Relaxed surfaces of RhSn4Hg3Ag8Te8Se8 (C2)

Miller indices refer to the conventional cell with roughly a = 12.3 Å, b = 12.4 Å, c = 12.5 Å, beta = 90.7°. A slab's termination, or an adsorbate's site, needn't be the most stable one. Unless it was free, the lattice is the bulk crystal's, which may come from another functional.

A (001) slab (8 Ag, 3 Hg, 1 Rh, 8 Se, 4 Sn and 8 Te atoms), relaxed in r2SCAN+rVV10 with the first 12 atoms held:
32
Lattice="8.8043 0 0 -0.044 8.8042 0 0 0 26.6879" pbc="T T F"
Se 8.69 6.862 11.489
Te 8.704 2.208 11.594
Se 4.31 2.38 11.764
Te 4.301 6.865 11.917
Ag 6.492 2.181 13.215
Ag 2.124 2.463 13.206
Ag 1.858 6.522 13.182
Ag 6.752 6.812 13.224
Te 1.963 0.094 14.636
Te 6.452 4.505 14.685
Se 6.541 0.099 14.803
Se 2.067 4.506 14.836
Te 2.018 4.493 8.362
Se 6.561 4.611 8.571
Ag 1.717 7.079 8.627
Te 6.423 8.407 8.793
Ag 7.063 2.165 8.864
Se 1.908 0.708 9.055
Rh 8.643 0.076 10.116
Hg 4.276 4.646 10.115
Sn 8.625 4.632 10.11
Sn 4.174 0.295 10.268
Hg 4.235 0.21 16.332
Sn 4.182 4.629 16.307
Sn 8.59 0.234 16.356
Hg 8.643 4.616 16.501
Se 3.865 6.671 17.825
Se 8.29 2.253 17.92
Ag 1.933 2.382 18.13
Te 4.53 2.459 18.057
Ag 6.3 6.791 18.147
Te 0.095 6.904 18.157

A (001) slab (8 Ag, 3 Hg, 1 Rh, 8 Se, 4 Sn and 8 Te atoms), relaxed in r2SCAN+rVV10 with the first 16 atoms held:
32
Lattice="8.8043 0 0 -0.044 8.8042 0 0 0 25.4131" pbc="T T F"
Se 8.69 6.862 10.191
Te 8.704 2.208 10.296
Se 4.31 2.38 10.465
Te 4.301 6.865 10.618
Ag 6.492 2.181 11.917
Ag 2.124 2.463 11.907
Ag 1.858 6.522 11.883
Ag 6.752 6.812 11.926
Te 1.963 0.094 13.338
Te 6.452 4.505 13.387
Se 6.541 0.099 13.505
Se 2.067 4.506 13.537
Hg 4.242 0.124 14.965
Sn 8.588 0.215 15.048
Sn 4.18 4.602 15.048
Hg 8.658 4.562 15.132
Te 2.022 4.577 7.104
Se 6.525 4.614 7.286
Te 6.664 0.195 7.566
Se 1.992 0.205 7.708
Sn 8.598 4.619 8.677
Hg 4.29 4.669 8.706
Rh 8.787 0.08 8.906
Sn 4.233 0.307 8.985
Ag 5.415 2.511 16.522
Se 8.238 2.256 16.584
Se 3.696 6.714 16.628
Ag 6.152 6.864 16.933
Te 8.762 6.872 16.852
Ag 1.738 2.262 17.63
Ag 4.089 0.167 17.761
Te 4.034 2.521 18.876

A (110) slab (16 Ag, 6 Hg, 2 Rh, 16 Se, 8 Sn and 16 Te atoms), relaxed in r2SCAN+rVV10 with the first 32 atoms held:
64
Lattice="8.8043 0 0 -0.0948 12.2786 0 0 0 29.9537" pbc="T T F"
Ag 6.462 9.167 11.504
Te 4.504 4.483 11.612
Se 0.114 4.911 11.618
Te 0.033 10.621 11.588
Ag 2.052 3.175 11.654
Se 4.445 10.82 11.716
Ag 2.401 9.189 11.75
Ag 6.946 3.215 11.945
Sn 4.625 0.036 13.841
Se 6.737 1.546 13.948
Te 2.352 1.696 13.95
Sn 0.227 6.22 13.861
Hg 4.554 6.175 13.864
Se 2.308 7.73 13.925
Te 6.792 7.883 13.939
Hg 0.052 12.23 13.88
Ag 6.68 3.16 16.004
Se 4.494 4.601 16.098
Ag 2.098 9.165 16.117
Te 4.422 10.635 16.099
Se 0.015 10.753 16.167
Ag 2.312 3.148 16.286
Te 0.1 4.769 16.271
Ag 6.728 9.172 16.4
Sn 0.216 0.002 18.227
Sn 4.536 6.096 18.191
Hg 4.563 0.085 18.319
Se 6.767 7.422 18.325
Te 2.114 7.527 18.316
Se 2.264 1.544 18.355
Te 6.841 1.711 18.362
Rh -0.01 6.14 18.405
Te 0.307 5.403 6.992
Te 4.534 10.333 7.301
Se 0.003 11.058 7.339
Se 4.485 4.585 7.429
Ag 7.018 4.042 7.993
Ag 2.041 9.723 7.982
Ag 6.923 9.615 8.304
Ag 2.023 3.952 8.514
Hg 4.562 12.236 9.23
Rh 0.078 5.953 9.423
Sn 4.608 6.145 9.367
Sn 0.248 0.154 9.458
Se 2.376 1.57 9.533
Te 6.804 1.776 9.555
Se 6.94 7.4 9.581
Te 2.09 7.542 9.56
Se 0.141 4.786 20.33
Te 4.474 4.472 20.438
Ag 6.492 9.107 20.385
Te 0.027 10.631 20.428
Se 4.43 10.707 20.401
Ag 2.09 3.005 20.569
Ag 2.367 9.129 20.592
Ag 6.906 3.166 20.755
Hg 0.099 0.616 22.192
Hg 4.466 6.735 22.203
Se 6.573 1.569 22.786
Sn 0.212 5.868 22.776
Se 2.125 7.692 22.765
Te 6.895 7.824 22.82
Sn 4.568 11.986 22.755
Te 2.507 1.669 22.93

A (11-1) slab (16 Ag, 6 Hg, 2 Rh, 16 Se, 8 Sn and 16 Te atoms), relaxed in r2SCAN+rVV10 with the first 32 atoms held:
64
Lattice="8.8043 0 0 -0.1387 15.0533 0 0 0 26.378" pbc="T T F"
Se 0.026 10.18 10.61
Te 6.797 6.435 10.77
Se 2.22 13.816 10.832
Te 6.704 13.948 10.754
Te 4.473 2.39 10.897
Se 0.066 2.525 10.883
Se 2.22 6.296 10.862
Te 4.416 9.829 10.855
Sn 0.172 4.969 11.661
Hg 4.519 5.09 11.687
Ag 1.964 8.793 11.654
Hg 4.466 12.518 11.692
Sn 0.139 12.553 11.663
Ag 2.148 1.208 11.771
Ag 6.858 8.995 11.867
Ag 6.778 1.379 11.997
Te 0.04 4.834 14.427
Se 4.451 5.07 14.415
Te 2.264 8.936 14.381
Se 4.406 12.549 14.425
Te 2.164 1.166 14.513
Se 6.649 8.813 14.468
Te 0.012 12.786 14.467
Se 6.818 1.085 14.581
Ag 6.469 3.606 15.209
Ag 6.592 11.325 15.191
Sn 4.448 14.985 15.248
Hg 0.059 7.48 15.345
Sn 4.537 7.525 15.264
Rh 0.041 0.092 15.396
Ag 2.408 3.768 15.396
Ag 2.224 11.48 15.427
Te 2.302 3.853 7.076
Se 4.42 7.612 7.134
Te -0.07 14.896 7.069
Se 4.474 0.084 7.215
Se 6.609 3.744 7.245
Te 2.036 11.231 7.287
Se 6.723 11.153 7.393
Te 0.018 7.785 7.495
Hg 0.052 2.396 8.049
Ag 6.476 6.272 7.993
Ag 6.411 13.784 7.996
Sn 4.535 2.505 8.07
Sn 4.485 9.955 8.077
Ag 2.356 6.401 8.182
Rh -0.072 10.138 8.234
Ag 2.227 13.946 8.177
Ag 1.635 13.726 17.152
Se 0.121 0.549 17.747
Te 7.079 3.904 17.989
Se 0.132 7.734 18.023
Te 4.344 7.651 18.04
Te 7.096 11.367 17.991
Ag 6.812 14.044 17.99
Se 2.391 3.67 18.052
Te 4.214 14.813 18.056
Hg 4.779 2.498 18.198
Ag 2.07 6.136 18.174
Hg 4.551 10.518 18.166
Se 2.141 11.394 18.165
Ag 6.726 6.544 18.307
Sn 0.424 2.565 19.442
Sn 0.316 9.911 19.502
